Relaxed structures: WMo10

In WMo10, every Mo atom was replaced by Cr or Nb. Each began in the structure of WMo10, and the atoms and the lattice relaxed within its symmetry.

WMo10 (C2/m), relaxed in PBEsol:
{"group": "C2/m", "cell": {"a": 9.896, "b": 3.137, "c": 11.285, "beta": 105.27}, "sites": [["Mo", "4i", 0.0451, 0.5, 0.8177], ["Mo", "4i", 0.0909, 0, 0.6361], ["Mo", "4i", 0.1363, 0.5, 0.4545], ["Mo", "4i", 0.182, 0, 0.273], ["Mo", "4i", 0.2275, 0.5, 0.091], ["W", "2a", 0, 0, 0]]}

WMo10 (C2/m), relaxed in HSE06:
{"group": "C2/m", "cell": {"a": 9.904, "b": 3.144, "c": 11.308, "beta": 105.25}, "sites": [["Mo", "4i", 0.0452, 0.5, 0.8175], ["Mo", "4i", 0.0909, 0, 0.6361], ["Mo", "4i", 0.1363, 0.5, 0.4545], ["Mo", "4i", 0.1819, 0, 0.273], ["Mo", "4i", 0.2278, 0.5, 0.0911], ["W", "2a", 0, 0, 0]]}

WCr10 (C2/m), relaxed in PBEsol:
{"group": "C2/m", "cell": {"a": 9.005, "b": 2.859, "c": 10.279, "beta": 105.12}, "sites": [["Cr", "4i", 0.0464, 0.5, 0.8095], ["Cr", "4i", 0.0908, 0, 0.6331], ["Cr", "4i", 0.1365, 0.5, 0.4553], ["Cr", "4i", 0.1826, 0, 0.278], ["Cr", "4i", 0.2322, 0.5, 0.0972], ["W", "2a", 0, 0, 0]]}

WCr10 (C2/m), relaxed in HSE06:
{"group": "C2/m", "cell": {"a": 9.007, "b": 2.857, "c": 10.284, "beta": 105.23}, "sites": [["Cr", "4i", 0.0469, 0.5, 0.8093], ["Cr", "4i", 0.0911, 0, 0.6333], ["Cr", "4i", 0.1365, 0.5, 0.4551], ["Cr", "4i", 0.1824, 0, 0.2777], ["Cr", "4i", 0.2331, 0.5, 0.0972], ["W", "2a", 0, 0, 0]]}

WNb10 (C2/m), relaxed in r2SCAN:
{"group": "C2/m", "cell": {"a": 10.389, "b": 3.282, "c": 11.92, "beta": 105.59}, "sites": [["Nb", "4i", 0.0426, 0.5, 0.823], ["Nb", "4i", 0.0899, 0, 0.6381], ["Nb", "4i", 0.136, 0.5, 0.4532], ["Nb", "4i", 0.1851, 0, 0.2714], ["Nb", "4i", 0.2231, 0.5, 0.0881], ["W", "2a", 0, 0, 0]]}

WNb10 (C2/m), relaxed in PBEsol:
{"group": "C2/m", "cell": {"a": 10.307, "b": 3.256, "c": 11.765, "beta": 105.36}, "sites": [["Nb", "4i", 0.0432, 0.5, 0.8221], ["Nb", "4i", 0.0902, 0, 0.6375], ["Nb", "4i", 0.1359, 0.5, 0.4536], ["Nb", "4i", 0.1841, 0, 0.2715], ["Nb", "4i", 0.2239, 0.5, 0.0886], ["W", "2a", 0, 0, 0]]}

WNb10 (C2/m), relaxed in HSE06:
{"group": "C2/m", "cell": {"a": 10.339, "b": 3.267, "c": 11.937, "beta": 106.0}, "sites": [["Nb", "4i", 0.0411, 0.5, 0.8236], ["Nb", "4i", 0.0889, 0, 0.6388], ["Nb", "4i", 0.1363, 0.5, 0.4527], ["Nb", "4i", 0.1877, 0, 0.2715], ["Nb", "4i", 0.2228, 0.5, 0.0879], ["W", "2a", 0, 0, 0]]}

WNb10 (C2/m), held on the lattice of WMo10, relaxed in r2SCAN:
{"group": "C2/m", "cell": {"a": 9.958, "b": 3.157, "c": 11.359, "beta": 105.24}, "sites": [["Nb", "4i", 0.0441, 0.5, 0.8204], ["Nb", "4i", 0.0906, 0, 0.6369], ["Nb", "4i", 0.1359, 0.5, 0.4538], ["Nb", "4i", 0.1831, 0, 0.2719], ["Nb", "4i", 0.2252, 0.5, 0.0894], ["W", "2a", 0, 0, 0]]}

WNb10 (C2/m), held on the lattice of WMo10, relaxed in PBEsol:
{"group": "C2/m", "cell": {"a": 9.896, "b": 3.137, "c": 11.285, "beta": 105.27}, "sites": [["Nb", "4i", 0.0444, 0.5, 0.8199], ["Nb", "4i", 0.0908, 0, 0.6367], ["Nb", "4i", 0.136, 0.5, 0.454], ["Nb", "4i", 0.1826, 0, 0.2719], ["Nb", "4i", 0.2257, 0.5, 0.0896], ["W", "2a", 0, 0, 0]]}

WNb10 (C2/m), held on the lattice of WMo10, relaxed in HSE06:
{"group": "C2/m", "cell": {"a": 9.903, "b": 3.145, "c": 11.307, "beta": 105.25}, "sites": [["Nb", "4i", 0.0434, 0.5, 0.8204], ["Nb", "4i", 0.0902, 0, 0.637], ["Nb", "4i", 0.1358, 0.5, 0.4536], ["Nb", "4i", 0.1844, 0, 0.2721], ["Nb", "4i", 0.225, 0.5, 0.0893], ["W", "2a", 0, 0, 0]]}
